Relaxed structures: amorphous Si55Al17Zr16Na12 oxide

A learned potential made each cell by melting and quenching, and DFT then relaxed it at 0 K.

A cell of the glass, with its volume free (Al6Na4O63Si20Zr6), relaxed in r2SCAN+rVV10:
99
Lattice="10.9391 0 0 0 10.9391 0 0 0 10.9391" pbc="T T T"
O 3.25 0.103 0.034
Si 5.312 3.977 0.023
O 0.146 4.27 0.188
O 4.056 7.616 0.437
O 0.775 0.796 0.558
O 4.479 2.73 0.573
O 9.491 8.017 0.554
O 2.364 5.701 0.8
O 6.487 0.299 1.018
O 6.351 4.536 1.085
Si 1.028 4.976 1.344
O 9.261 0.175 1.415
O 8.009 6.384 1.64
Si 10.708 0.655 1.856
O 10.808 5.998 1.91
Si 8.627 7.932 1.885
O 7.517 9.05 2.084
Si 6.743 5.52 2.325
Si 6.572 10.354 2.332
O 10.588 2.173 2.38
Zr 4.131 8.036 2.448
O 2.399 9.045 2.523
O 1.478 4.016 2.575
Na 4.37 1.511 2.665
O 5.569 6.539 2.709
O 5.129 9.712 2.703
O 0.448 10.702 3.039
O 9.422 7.846 3.312
Si 0.323 3.204 3.394
O 7.034 0.423 3.527
O 7.197 4.621 3.557
Si 1.832 10.086 3.593
Al 10.284 6.133 3.651
O 10.052 4.244 3.805
O 2.882 0.269 4.078
O 3.409 7.254 4.263
O 0.8 6.586 4.453
O 0.954 2.566 4.728
Si 7.746 1.028 4.834
O 9.3 1.346 4.788
Al 8.465 4.286 4.77
O 8.858 6.055 4.857
Al 8.546 7.783 4.916
Na 5.319 6.281 5.04
Si 1.99 7.465 4.982
O 6.935 8.43 5.041
O 1.595 9.137 4.993
O 7.215 2.634 5.087
O 4.753 1.909 5.259
Al 3.853 0.458 5.536
O 4.884 10.028 5.804
Si 5.824 2.824 6.013
O 7.355 10.931 6.022
Zr 10.674 1.963 6.142
Si 6.399 9.58 6.082
O 9.533 8.426 6.17
O 5.341 4.317 6.307
O 9.319 3.737 6.456
O 0.118 0.098 6.585
O 2.06 7.361 6.63
O 2.721 0.681 6.895
Zr 1.425 9.72 7.159
O 7.552 5.393 7.271
O 10.179 6.11 7.308
O 4.513 6.669 7.286
O 6.401 2.238 7.414
Si 9.901 7.69 7.534
Si 9.088 4.934 7.6
O 6.565 8.936 7.565
O 0.825 2.462 7.832
Si 3.203 7.442 7.828
Zr 5.765 5.337 8.133
O 3.216 9.031 8.106
Si 2.098 1.532 8.174
O 0.17 8.557 8.221
O 8.723 7.748 8.672
Si 7.176 8.226 8.884
O 1.51 0.193 9.008
Si 6.597 2.022 8.979
O 3.173 2.272 9.081
O 9.157 4.577 9.184
O 2.731 6.688 9.193
O 6.383 6.862 9.253
O 5.545 0.943 9.519
O 8.076 1.646 9.481
O 6.139 3.56 9.563
Na 10.401 2.582 9.801
O 9.725 10.098 9.846
O 0.041 6.827 9.975
Na 4.714 9.507 9.994
O 7.017 9.261 10.087
O 4.45 5.175 10.245
Al 10.663 8.619 10.155
Al 4.096 1.476 10.331
Si 3.344 6.372 10.644
Si 1.696 10.7 10.629
Zr 8.157 10.865 10.647
Zr 9.713 5.798 10.803
O 1.263 9.19 10.774

A cell of the glass, with its volume free (Al6Na4O63Si20Zr6), relaxed in r2SCAN+rVV10:
99
Lattice="10.8612 0 0 0 10.8612 0 0 0 10.8612" pbc="T T T"
Zr 7.552 1.48 0.034
Al 0.234 7.726 0.039
O 9.633 1.47 0.349
O 5.639 4.928 0.287
Na 3.211 5.683 0.295
Al 8.421 8.773 0.516
Zr 8.86 5.44 0.655
O 4.992 9.589 0.891
O 0.845 9.014 1.034
Si 4.501 0.255 1.078
O 3.917 2.989 1.094
Al 5.63 3.361 1.142
O 7.034 7.884 1.053
O 5.847 1.191 1.233
O 7.484 3.138 1.151
O 10.213 6.693 1.153
O 9.882 3.863 1.417
Si 10.284 2.31 1.621
O 1.031 2.082 1.794
Si 5.75 8.484 1.796
O 9.252 9.297 1.982
O 3.283 0.395 2.111
O 4.62 7.363 2.112
O 7.814 5.564 2.304
Si 10.832 9.228 2.357
O 3.387 5.161 2.629
Al 1.771 0.834 2.831
O 9.462 1.957 3.005
O 5.809 3.677 2.953
Zr 8.186 3.813 3.141
O 0.363 10.628 3.126
O 6.174 9.174 3.172
Si 3.884 6.597 3.306
O 0.199 8.061 3.483
Si 4.492 4.353 3.596
Na 8.755 7.243 3.643
O 9.725 4.945 3.9
O 2.724 7.472 3.949
O 7.59 0.109 4.406
O 4.863 5.788 4.368
O 1.989 1.324 4.494
O 3.771 3.229 4.483
Zr 9.51 0.399 4.634
Si 1.265 7.651 4.643
Si 6.438 9.808 4.639
O 1.134 3.813 4.721
O 7.75 3.293 5.044
Na 5.85 1.806 5.071
Si 2.308 2.789 5.076
Si 10.801 4.859 5.074
O 0.682 6.289 5.301
O 5.202 10.466 5.35
O 7.143 8.502 5.399
O 9.795 9.626 5.611
O 1.46 8.772 5.775
Na 3.066 10.398 5.843
O 9.551 1.731 6.123
Si 8.791 3.169 6.303
O 9.923 4.351 6.357
O 2.562 2.734 6.657
Al 0.082 9.121 6.834
Si 7.135 8.043 6.945
O 5.24 2.673 7.242
O 8.185 6.883 7.284
O 5.571 7.796 7.348
O 7.847 3.267 7.612
Si 3.69 2.369 7.734
O 2.955 7.15 7.733
O 3.586 0.729 7.846
O 0.073 7.566 7.81
O 7.742 9.256 7.889
O 0.268 10.448 7.904
O 1.275 5.21 8.062
Si 6.37 3.342 8.242
Si 1.468 6.798 8.332
Si 4.33 7.735 8.382
O 5.907 4.87 8.464
O 10.749 2.946 8.573
O 5.914 0.021 8.812
Al 9.136 6.825 8.757
O 8.414 0.836 8.9
O 3.892 9.21 8.885
Si 7.444 10.403 8.927
Si 4.317 10.741 9.011
Zr 10.584 1.031 9.065
O 3.406 3.074 9.118
Si 0.38 4.37 9.139
O 9.948 5.361 9.454
O 6.425 2.603 9.688
O 4.877 6.899 9.675
Si 6.043 5.739 9.836
O 7.619 6.218 9.885
O 1.519 7.087 9.93
O 9.502 8.134 10.048
O 1.287 0.985 10.175
O 3.913 0.588 10.424
O 1.257 4.134 10.494
O 7.632 10.119 10.549
Zr 2.423 2.501 10.793

A cell of the glass, with its volume free (Al7Na5O63Si20Zr5), relaxed in r2SCAN+rVV10:
100
Lattice="11.0566 0 0 0 11.0566 0 0 0 11.0566" pbc="T T T"
O 7.972 6.846 0.091
Na 9.256 8.877 0.175
Al 5.051 9.601 0.34
Si 2.191 9.466 0.465
O 2.112 0.066 0.687
O 7.651 4.108 0.676
Si 6.61 2.925 0.833
O 9.931 5.271 0.816
Zr 0.261 6.622 0.806
O 7.302 1.486 0.935
Si 8.33 5.549 0.99
O 3.589 8.899 0.986
O 3.282 2.316 1.108
O 4.097 4.806 1.118
Si 7.361 10.933 1.108
O 0.921 8.807 1.171
O 5.997 10.248 1.626
Si 2.656 1.04 1.874
Si 4.099 3.441 1.985
O 8.621 10.445 2.003
O 5.631 2.988 2.148
Na 3.415 6.825 2.242
O 10.114 7.708 2.315
O 7.858 5.905 2.494
O 1.203 5.969 2.533
O 3.812 0.282 2.677
Al 0.308 8.83 2.856
O 1.578 1.596 2.957
O 3.312 3.622 3.373
O 10.648 10.222 3.617
Si 9.014 10.308 3.597
O 1.787 8.501 3.688
Si 1.979 2.866 3.934
Zr 8.722 6.946 3.878
O 0.697 3.811 3.987
Si 0.751 5.469 4.037
O 4.388 9.057 4.101
Si 4.306 10.732 4.1
O 7.217 3.12 4.338
O 8.441 8.948 4.27
O 8.439 0.525 4.357
O 10.346 6.004 4.47
O 5.554 0.474 4.645
Al 7.021 1.391 4.749
Si 2.859 8.972 4.762
O 2.882 10.622 5.009
Na 0.649 0.517 5.17
O 1.829 5.82 5.155
O 2.412 2.191 5.34
O 7.27 6.634 5.257
O 4.54 6.315 5.563
Si 7.389 3.536 5.872
Si 6.015 6.168 6.18
O 2.562 8.223 6.155
Al 3.065 5.804 6.33
Na 7.306 8.824 6.401
O 7.25 1.959 6.479
O 6.323 4.561 6.494
O 8.878 3.731 6.562
O 3.425 4.168 6.834
Si 2.692 2.771 6.851
O 10.012 0.585 6.984
O 1.158 2.931 7.364
Al 8.918 1.989 7.532
O 6.047 7.091 7.51
O 10.257 6.212 7.714
O 10.927 8.809 7.652
O 3.436 1.678 7.842
O 1.266 10.748 7.89
Al 9.332 4.762 7.974
Zr 2.091 8.567 8.017
O 3.835 9.682 8.006
Si 10.679 10.509 7.96
O 2.467 6.464 8.117
O 6.549 10.309 8.16
Na 5.863 2.306 8.413
Si 10.026 7.588 8.527
O 8.504 8.118 8.53
O 10.028 3.165 8.608
O 7.91 5.198 8.816
O 7.973 1.494 8.89
Si 0.574 3.097 8.864
Si 5.196 9.841 8.888
Al 7.996 10.869 9.166
Zr 2.608 0.524 9.261
Zr 6.979 6.827 9.329
O 9.76 10.459 9.26
O 0.905 4.585 9.421
Si 2.232 5.521 9.499
O 3.427 4.422 9.63
O 1.217 1.88 9.728
O 2.068 9.472 9.913
O 10.718 7.528 9.991
O 5.519 8.635 9.954
O 4.57 10.912 10.084
O 5.448 5.929 10.269
O 5.547 3.203 10.62
Si 4.681 4.622 10.629
O 7.567 10.278 10.72
O 2.069 6.46 10.79

A cell of the glass, with its volume free (Al6Na4O63Si20Zr6), relaxed in r2SCAN+rVV10:
99
Lattice="11.2204 0 0 0 11.2204 0 0 0 11.2204" pbc="T T T"
Si 11.192 3.329 0.01
Si 9.398 8.03 0.014
O 6.424 5.594 0.09
O 8.793 6.456 0.063
O 3.139 0.497 0.337
O 0.562 11.189 0.309
O 8.307 9.137 0.422
O 10.122 1.985 0.453
O 5.577 8.007 0.564
O 7.691 1.113 0.925
O 10.617 7.995 1.049
Si 7.666 5.783 1.136
O 0.045 4.327 1.249
Si 10.774 0.662 1.325
Zr 7.577 10.575 1.736
O 8.432 4.616 1.895
Al 3.673 11.135 1.873
O 9.748 10.845 1.991
O 5.506 0.27 2.137
O 1.629 6.957 2.096
Si 5.818 7.748 2.173
O 7.155 6.805 2.273
Si 0.124 7.472 2.379
O 3.28 9.547 2.448
Al 10.104 4.7 2.502
O 0.417 1.2 2.6
Na 7.793 2.616 2.751
O 4.575 7.056 2.924
O 6.284 9.119 2.908
O 10.438 6.331 3.144
O 3.423 1.046 3.217
O 10.05 3.174 3.316
O 0.398 8.775 3.337
Zr 2.78 7.925 3.372
Si 4.996 1.078 3.536
Si 11.115 2.13 3.819
O 5.59 2.578 3.761
O 8.028 10.743 3.752
Na 4.306 4.83 3.99
Zr 10.166 10.093 4.077
O 9.178 8.502 4.462
Al 6.573 9.981 4.476
O 1.15 2.76 4.586
O 2.695 6.215 4.747
O 5.502 0.132 4.757
O 10.243 1.116 4.818
O 7.946 2.339 5.079
Al 6.353 2.917 5.312
O 9.777 4.9 5.311
O 6.175 4.645 5.455
Zr 9.738 6.911 5.53
O 2.319 8.468 5.731
O 0.193 10.125 5.677
Si 9.119 1.695 5.924
O 6.398 9.151 5.977
Si 1.643 2.986 6.099
O 3.236 3.248 6.119
O 0.419 6.843 6.087
Si 2.038 6.818 6.068
O 7.784 6.644 6.205
Si 1.38 9.541 6.573
O 0.787 4.206 6.745
Si 10.356 4.31 6.691
Si 6.703 5.514 6.69
O 8.638 0.423 6.78
O 5.642 2.324 6.77
O 9.829 2.784 6.895
O 1.305 1.69 7.007
Na 5.496 0.008 7.051
O 2.504 10.609 7.078
O 5.549 6.564 7.233
O 9.331 8.276 7.294
Si 4.276 2.9 7.379
O 2.659 6.402 7.498
Zr 7.169 8.243 7.517
O 9.957 5.388 7.834
Si 2.281 0.767 7.896
O 7.346 4.72 7.946
O 0.696 8.848 7.913
O 3.683 1.549 8.114
Al 4.193 5.942 8.218
O 4.315 4.204 8.283
Si 10.364 8.907 8.398
O 7.338 10.082 8.384
Si 8.548 11.156 8.351
O 9.97 10.436 8.697
Na 0.849 5.656 8.797
O 1.671 0.421 9.318
O 8.365 1.148 9.342
Zr 8.667 5.029 9.442
O 6.959 7.364 9.444
O 4.422 6.632 9.792
O 10.095 8.032 9.755
O 10.605 4.095 9.948
O 8.052 3.599 10.521
Si 5.798 6.941 10.534
Al 8.416 1.955 10.835
Si 1.765 0.864 10.86
O 1.332 2.455 10.977

A cell of the glass, with its volume free (Al6Na4O63Si20Zr6), relaxed in r2SCAN+rVV10:
99
Lattice="11.3808 0 0 0 11.3808 0 0 0 11.3808" pbc="T T T"
O 9.938 10.145 0.031
O 9.496 5.834 0.063
Zr 0.414 9.58 0.056
O 6.448 5.604 0.392
Al 7.957 6.566 0.433
Si 8.534 10.731 0.516
O 7.389 2.976 0.676
Si 10.907 6.245 0.679
O 1.456 11.078 0.731
O 11.178 7.813 0.802
Si 3.48 3.118 0.853
O 8.796 0.825 1.074
O 3.647 1.548 1.098
Si 8.851 2.425 1.058
O 2.597 8.748 1.23
O 5.415 9.681 1.243
Zr 3.369 10.947 1.164
O 2.143 3.748 1.446
O 4.794 3.99 1.427
O 4.312 6.655 1.431
Si 5.415 5.49 1.645
O 8.01 9.869 1.791
O 11.096 5.397 2.057
O 7.944 7.069 2.116
Si 3.156 7.566 2.172
O 9.398 3.027 2.428
Si 6.535 10.094 2.373
Al 1.368 4.782 2.575
O 6.27 0.283 2.74
O 2.143 6.365 2.773
O 6.114 5.569 3.134
O 3.756 11.046 3.139
Al 10.084 4.385 3.175
Si 7.573 6.315 3.489
O 4.6 2.125 3.603
Si 4.987 0.541 3.706
O 3.727 7.985 3.657
O 6.387 9.271 3.724
O 0.345 4.044 3.89
O 8.839 5.376 3.921
O 3.067 4.351 4.19
Si 3.711 2.911 4.652
Zr 3.3 6.381 4.76
O 7.312 7.231 4.86
O 2.359 2.121 5.147
O 5.417 0.22 5.245
Si 6.867 8.792 5.172
Na 9.676 6.565 5.725
Zr 1.216 4.116 5.772
O 1.662 6.041 5.776
O 8.165 9.564 5.797
O 4.651 3.15 5.95
O 4.55 5.792 6.192
O 5.592 9.123 6.17
O 10.71 4.272 6.383
Si 5.018 10.643 6.515
O 3.403 10.816 6.643
Si 5.16 4.42 6.815
O 6.778 4.518 6.829
Zr 2.359 1.1 6.992
O 10.011 8.145 7.177
Si 8.973 9.309 7.222
O 2.022 3.236 7.43
O 0.672 0.289 7.465
O 8.951 5.53 7.779
O 9.641 10.708 7.842
Si 10.202 4.504 7.885
O 5.607 11.201 7.917
Si 7.396 5.253 8.138
O 4.719 4.198 8.348
O 6.623 6.676 8.337
O 7.736 9.079 8.283
O 9.911 3.1 8.624
Si 11.07 11.037 8.587
O 3.428 1.6 8.654
O 11.272 5.376 8.745
Na 7.731 0.409 8.761
Al 3.193 3.453 8.91
Na 4.203 6.61 8.961
Si 6.985 8.014 9.227
Al 4.816 0.691 9.253
O 2.479 5.085 9.285
Na 10.079 7.358 9.274
O 0.358 9.799 9.412
O 7.354 4.4 9.475
O 10.781 0.878 9.649
O 6.078 1.771 9.755
Si 1.012 4.865 9.823
O 5.574 8.546 9.799
Si 10.697 2.462 9.921
O 0.766 3.236 10.005
O 7.954 7.654 10.453
O 3.848 3.349 10.644
O 4.392 10.962 10.579
Zr 6.099 3.468 10.682
O 7.348 10.646 10.777
Al 5.757 9.894 10.896
O 0.767 5.725 11.145
O 9.909 2.809 11.251

A cell of the glass, with its volume free (Al7Na5O65Si20Zr6), relaxed in r2SCAN+rVV10:
103
Lattice="11.4692 0 0 0 11.4692 0 0 0 11.4692" pbc="T T T"
O 8.867 4.147 0.037
Si 4.683 8.053 0.126
Si 10.609 0.625 0.45
O 9.264 1.588 0.422
O 3.11 4.91 0.519
Si 2.982 10.469 0.492
O 4.304 2.817 0.713
O 3.701 0.408 0.793
O 4.076 9.36 0.862
Si 4.984 1.329 1.057
O 7.689 6.316 1.17
O 5.152 7.171 1.377
O 10.151 8.795 1.489
O 1.682 10.441 1.458
Si 4.108 4.215 1.638
O 5.671 4.695 1.696
Si 6.3 6.19 1.91
O 10.9 0.19 1.975
Na 7.956 3.178 2.003
O 5.58 1.568 2.519
Si 0.774 11.063 2.683
O 3.58 3.995 3.105
O 11.109 6.717 3.309
Zr 10.292 8.633 3.363
O 9.308 4.446 3.479
O 6.442 6.455 3.497
O 1.463 0.776 3.568
O 0.352 9.858 3.673
O 6.287 10.727 3.902
O 8.146 1.595 3.959
Si 10.028 5.782 4.015
O 8.9 7.021 4.256
O 8.859 9.79 4.306
Zr 6.242 1.212 4.362
Si 7.318 6.983 4.723
Si 0.906 1.723 4.799
O 10.771 1.75 4.813
O 1.563 3.18 4.794
Si 7.335 9.957 4.854
Zr 9.123 2.977 4.976
Zr 3.515 3.549 5.107
O 6.843 8.435 5.22
O 4.537 1.902 5.333
O 6.943 3.353 5.322
O 10.55 5.236 5.481
O 4.83 5.028 5.632
Na 9.865 11.279 5.837
O 7.319 5.915 5.923
Si 6.32 4.62 6.131
O 1.452 1.072 6.226
O 7.307 10.96 6.161
Si 11.113 5.946 6.843
O 11.005 7.543 6.771
O 0.369 10.198 6.816
O 9.265 2.87 6.917
O 1.226 5.576 7.083
O 3.061 3.727 7.27
Na 3.527 6.688 7.307
Si 1.207 11.454 7.36
Na 3.992 1.453 7.614
O 6.314 4.433 7.739
Al 0.434 8.694 7.701
Al 7.55 10.705 7.906
O 2.67 11.019 7.942
Si 1.777 4.323 8.016
O 10.209 5.354 8.042
Al 10.196 3.605 8.125
O 9.217 11.017 8.12
O 0.505 3.3 8.172
O 2.091 8.475 8.254
O 7.185 9.032 8.341
O 5.58 6.946 8.351
Na 8.884 7.324 8.483
O 4.534 9.354 8.628
O 0.297 0.506 8.66
O 6.514 0.225 8.864
Si 2.979 9.689 8.881
Si 6.141 5.493 8.96
Si 5.844 8.444 8.99
O 11.028 9.07 9.182
Al 10.481 10.766 9.203
O 5.024 2.22 9.472
O 2.23 5.036 9.46
O 2.282 2.311 9.645
Al 0.565 2.033 9.654
O 10.207 2.742 9.676
O 7.536 5.805 9.662
Si 6.359 1.425 9.89
O 7.652 2.407 9.918
O 5.029 4.956 9.961
Zr 3.698 3.489 10.242
O 2.569 10.187 10.393
O 5.948 8.398 10.618
O 9.615 7.009 10.697
O 3.582 7.368 10.661
Si 8.981 2.738 10.767
Al 2.361 6.176 10.904
O 10.353 10.784 10.956
Al 8.436 5.819 11.157
Zr 10.924 8.29 11.187
O 0.354 1.457 11.294
O 0.95 7.067 11.323
O 6.149 0.984 11.466
